Relaxed structures: Fm-3m Co2MnSi(110) on P42/mnm ZnF2(100)

2 cells of Co2MnSi(110) on 3 of ZnF2(100), with [001] along [01-1]; the film is strained by +2.9% and −2.7% in the plane and −0.1% along its normal. The learned potential PET-MAD placed the film on the substrate, for up to three pairs of terminations. DFT then relaxed up to 6 Å on each side of the interface, with the rest of the substrate held and the rest of the film rigid, and the same atoms of each slab alone.

The interface (24 Co, 48 F, 12 Mn, 12 Si and 24 Zn atoms), relaxed in r2SCAN+rVV10:
120
Lattice="3.132 4.683 0 -6.264 4.683 0 0 0 43.2" pbc="T T F"
F -0.003 1.724 6.698
F -3.135 6.407 6.698
F -0.003 6.407 6.698
Zn -1.568 2.306 7.671
Zn -4.7 6.989 7.671
Zn -1.568 6.989 7.671
F -3.133 3.37 8.547
F -0.001 3.37 8.547
F -3.133 8.053 8.547
F -4.697 5.656 9.161
F -1.565 5.656 9.161
F 1.568 5.656 9.161
Zn 0.001 0.006 10.046
Zn -3.131 4.689 10.046
Zn 0.001 4.689 10.046
F -4.696 3.748 10.949
F -1.564 3.747 10.949
F 1.568 3.747 10.949
F 0 1.41 11.484
F -3.132 6.093 11.484
F 0 6.093 11.484
Zn -1.566 2.341 12.391
Zn 1.566 2.341 12.391
Zn -1.566 7.024 12.391
F -3.132 3.265 13.314
F 0 3.265 13.314
F -3.132 7.948 13.314
F -4.698 5.606 13.809
F -1.566 5.606 13.809
F 1.566 5.606 13.809
Zn 0 0 14.732
Zn -3.132 4.683 14.732
Zn 0 4.683 14.732
F -4.698 3.76 15.655
F -1.566 3.759 15.655
F 1.566 3.759 15.655
F 0 1.418 16.15
F -3.132 6.101 16.15
F 0 6.101 16.15
Zn -1.566 2.341 17.074
Zn 1.566 2.341 17.074
Zn -1.566 7.024 17.074
F -3.132 3.265 17.997
F 0 3.265 17.997
F -3.132 7.948 17.997
F -4.698 5.606 18.492
F -1.566 5.606 18.492
F 1.566 5.606 18.492
Zn 0 0 19.415
Zn -3.132 4.683 19.415
Zn 0 4.683 19.415
F -4.678 3.743 20.314
F -1.594 3.72 20.271
F 1.583 3.702 20.254
F 0.015 1.341 20.884
F -3.1 6.066 20.893
F -0.03 6.065 20.91
Zn -1.584 2.358 21.708
Zn -4.658 6.99 21.759
Zn -1.588 7.095 21.802
F 0.021 3.402 22.305
F -3.143 8.092 22.593
F -3.163 3.3 22.74
F 1.602 5.689 23.2
F -4.625 5.564 23.274
F -1.581 5.639 23.273
Zn 0.044 4.658 23.816
Zn -0.002 0.098 24.196
Zn -3.045 4.618 24.305
F -1.282 3.303 24.508
F 1.376 3.392 24.565
F -2.094 7.675 24.958
Co -3.646 3.083 26.493
Mn -1.238 3.149 26.453
Co 1.16 3.205 26.548
Mn -4.424 5.518 26.491
Co -0.523 0.755 26.609
Co -2.006 5.551 26.569
Si 0.31 5.499 26.741
Si -2.836 7.888 26.654
Co -2.01 2.017 28.546
Si 0.31 1.996 28.476
Co -5.152 4.335 28.531
Si -2.821 4.325 28.486
Co -0.502 4.303 28.546
Co -3.628 6.658 28.535
Mn -1.259 6.68 28.528
Mn 1.864 4.313 28.555
Co -0.482 0.826 30.488
Co 1.099 3.14 30.499
Co -3.611 3.167 30.489
Mn -1.256 3.159 30.514
Mn -4.385 5.498 30.5
Co -2.023 5.49 30.487
Si 0.313 5.501 30.493
Si -2.821 7.841 30.494
Co -2.037 1.987 32.461
Si 0.312 1.987 32.461
Co -5.169 4.329 32.461
Si -2.82 4.329 32.461
Co -0.471 4.329 32.461
Mn 1.878 4.329 32.461
Co -3.603 6.67 32.461
Mn -1.254 6.67 32.461
Co -0.471 0.817 34.428
Co -3.603 3.158 34.428
Mn -1.254 3.158 34.428
Co 1.095 3.158 34.428
Mn -4.386 5.5 34.428
Co -2.037 5.5 34.428
Si 0.312 5.5 34.428
Si -2.82 7.841 34.428
Co -2.037 1.987 36.396
Si 0.312 1.987 36.396
Co -5.169 4.329 36.396
Si -2.82 4.329 36.396
Co -0.471 4.329 36.396
Mn 1.878 4.329 36.396
Co -3.603 6.67 36.396
Mn -1.254 6.67 36.396

The strained slab of Fm-3m Co2MnSi(110) alone (24 Co, 12 Mn and 12 Si atoms), relaxed in r2SCAN+rVV10:
48
Lattice="3.132 4.683 0 -6.264 4.683 0 0 0 23.04" pbc="T T F"
Mn -0.927 3.275 6.538
Mn -4.059 5.616 6.538
Co -0.199 0.871 6.626
Co -3.331 3.212 6.626
Co 1.477 3.337 6.626
Co -1.655 5.679 6.626
Si 0.639 5.616 6.699
Si -2.493 7.958 6.699
Si 0.639 2.104 8.527
Si -2.493 4.446 8.527
Co -1.689 2.112 8.587
Co -0.164 4.438 8.587
Mn 2.205 4.446 8.592
Co -4.821 4.453 8.587
Co -3.296 6.78 8.587
Mn -0.927 6.787 8.592
Co -0.154 0.946 10.539
Co -3.286 3.287 10.539
Mn -0.927 3.275 10.548
Co 1.432 3.263 10.539
Mn -4.059 5.616 10.548
Co -1.7 5.604 10.539
Si 0.639 5.616 10.536
Si -2.493 7.958 10.536
Co -1.71 2.104 12.504
Si 0.639 2.104 12.504
Co -4.842 4.446 12.504
Si -2.493 4.446 12.504
Co -0.144 4.446 12.504
Mn 2.205 4.446 12.504
Co -3.276 6.787 12.504
Mn -0.927 6.787 12.504
Co -0.144 0.933 14.471
Co -3.276 3.275 14.471
Mn -0.927 3.275 14.471
Co 1.422 3.275 14.471
Mn -4.059 5.616 14.471
Co -1.71 5.616 14.471
Si 0.639 5.616 14.471
Si -2.493 7.958 14.471
Co -1.71 2.104 16.439
Si 0.639 2.104 16.439
Co -4.842 4.446 16.439
Si -2.493 4.446 16.439
Co -0.144 4.446 16.439
Mn 2.205 4.446 16.439
Co -3.276 6.787 16.439
Mn -0.927 6.787 16.439
